Relaxed structures: Fm-3m CeO2(110) on I-42d CuGaSe2(110)

2 cells of CeO2(110) on 1 of CuGaSe2(110), with [1-12] along [1-11]; the film is strained by +3.2% and +1.8% in the plane and −2.2% along its normal. The learned potential PET-MAD placed the film on the substrate, for up to three pairs of terminations. DFT then relaxed up to 6 Å on each side of the interface, with the rest of the substrate held and the rest of the film rigid, and the same atoms of each slab alone.

The interface (20 Ce, 12 Cu, 12 Ga, 40 O and 24 Se atoms), relaxed in r2SCAN+rVV10:
108
Lattice="6.7912 0 0 -2.1829 6.4309 0 0 0 56" pbc="T T F"
Se 3.39 2.473 7.546
Se -1.146 5.7 7.887
Ga 3.076 0.388 8.466
Cu 5.298 3.41 8.491
Cu 2.5 3.028 9.687
Ga 6.724 0.004 9.885
Se 0.098 2.423 9.9
Se 2.306 5.522 9.896
Se 3.437 2.401 11.831
Cu 1.205 6.423 11.841
Ga -1.067 3.226 11.855
Se -1.071 5.647 11.875
Cu 0 0 13.834
Se 0.021 2.399 13.849
Ga 2.304 3.215 13.834
Se 2.343 5.639 13.819
Ga 3.396 0 15.812
Se 3.435 2.424 15.827
Cu -1.091 3.215 15.812
Se -1.07 5.615 15.797
Ga 0 0 17.79
Se 0.039 2.424 17.775
Cu 2.304 3.215 17.79
Se 2.326 5.615 17.805
Cu 3.396 0 19.768
Se 3.417 2.399 19.753
Ga -1.091 3.215 19.768
Se -1.052 5.639 19.783
Cu 0 0 21.746
Ga 2.304 3.215 21.746
Se 2.343 5.639 21.73
Se 0.021 2.399 21.761
Ga 3.396 0 23.724
Se 3.435 2.424 23.739
Cu -1.091 3.215 23.724
Se -1.07 5.615 23.708
Se 0.072 2.425 25.629
Ga 0.002 0.011 25.721
Se 2.337 5.591 25.682
Cu 2.369 3.172 25.777
Cu 3.397 0.159 27.54
Ga 5.579 3.18 27.538
Se -0.996 5.62 27.691
Se 3.338 2.512 27.817
Se -0.038 2.299 29.471
Se 2.391 5.831 29.467
Cu -2.051 6.291 29.751
Ga 1.673 3.758 30.257
O 2.796 2.886 31.445
O -1.583 6.039 31.613
O 0.569 4.47 31.687
Ce 2.85 0.45 31.763
Ce 5.124 3.644 31.783
O 4.894 1.415 31.967
Ce 6.199 0.462 33.505
O 1.732 1.278 33.502
O 3.987 4.43 33.504
O -0.499 2.909 33.576
Ce 1.711 3.673 33.585
O 1.735 6.013 33.563
O 5.08 1.262 35.404
O 2.842 2.868 35.428
O -1.642 6.08 35.391
Ce 2.818 0.45 35.453
Ce 5.122 3.667 35.459
O 0.597 4.478 35.453
Ce 6.211 0.453 37.306
O 1.69 1.259 37.306
O -0.547 2.864 37.306
Ce 1.724 3.669 37.306
O 3.995 4.474 37.306
O 1.757 6.079 37.306
Ce 2.815 0.453 39.181
O 5.086 1.259 39.181
O 2.848 2.864 39.181
Ce 5.119 3.669 39.181
O 0.599 4.474 39.181
O -1.639 6.079 39.181
Ce 6.211 0.453 41.055
O 1.69 1.259 41.056
O -0.547 2.864 41.056
Ce 1.724 3.669 41.055
O 3.995 4.474 41.056
O 1.757 6.079 41.056
Ce 2.815 0.453 42.93
O 5.086 1.259 42.93
O 2.848 2.864 42.931
Ce 5.119 3.669 42.93
O 0.599 4.474 42.93
O -1.639 6.079 42.931
Ce 6.212 0.455 44.737
Ce 1.725 3.671 44.737
O 1.69 1.259 44.789
O -0.54 2.858 44.789
O 3.994 4.475 44.789
O 1.764 6.074 44.789
O 5.088 1.258 46.667
O 2.839 2.868 46.661
O 0.601 4.473 46.667
O -1.648 6.083 46.661
Ce 2.817 0.452 46.797
Ce 5.122 3.667 46.797
Ce 6.216 0.453 48.344
Ce 1.728 3.669 48.344
O 1.633 1.3 48.468
O -0.459 2.802 48.47
O 3.938 4.516 48.468
O 1.845 6.018 48.47

The strained slab of Fm-3m CeO2(110) alone (20 Ce and 40 O atoms), relaxed in r2SCAN+rVV10:
60
Lattice="6.7912 0 0 -2.1829 6.4309 0 0 0 30.24" pbc="T T F"
O 5.014 1.302 6.742
O 2.929 2.82 6.742
O 0.539 4.532 6.745
O -1.57 6.019 6.742
Ce 2.827 0.463 6.875
Ce 5.119 3.683 6.875
Ce 6.212 0.458 8.457
Ce 1.723 3.677 8.457
O 1.696 1.263 8.555
O -0.557 2.875 8.558
O 3.998 4.479 8.565
O 1.75 6.092 8.566
O 5.083 1.27 10.444
O 2.85 2.866 10.442
O 0.594 4.483 10.442
O -1.635 6.085 10.441
Ce 2.813 0.462 10.484
Ce 5.119 3.675 10.484
Ce 6.209 0.461 12.309
O 1.688 1.267 12.31
O -0.55 2.872 12.31
Ce 1.722 3.677 12.309
O 3.993 4.482 12.31
O 1.755 6.087 12.31
Ce 2.813 0.461 14.184
O 5.084 1.267 14.185
O 2.846 2.872 14.185
Ce 5.117 3.677 14.184
O 0.597 4.482 14.185
O -1.641 6.087 14.185
Ce 6.209 0.461 16.059
O 1.688 1.267 16.059
O -0.55 2.872 16.06
Ce 1.722 3.677 16.059
O 3.993 4.482 16.059
O 1.755 6.087 16.06
Ce 2.813 0.461 17.934
O 5.084 1.267 17.934
O 2.846 2.872 17.935
Ce 5.117 3.677 17.934
O 0.597 4.482 17.934
O -1.641 6.087 17.935
Ce 6.21 0.463 19.741
Ce 1.723 3.679 19.741
O 1.688 1.267 19.792
O -0.542 2.866 19.793
O 3.992 4.483 19.792
O 1.762 6.082 19.793
O 5.086 1.266 21.67
O 2.837 2.876 21.665
O 0.599 4.481 21.67
O -1.65 6.091 21.665
Ce 2.815 0.46 21.801
Ce 5.119 3.675 21.801
Ce 6.213 0.461 23.348
Ce 1.726 3.677 23.348
O 1.631 1.308 23.472
O -0.461 2.81 23.474
O 3.935 4.524 23.472
O 1.843 6.026 23.474
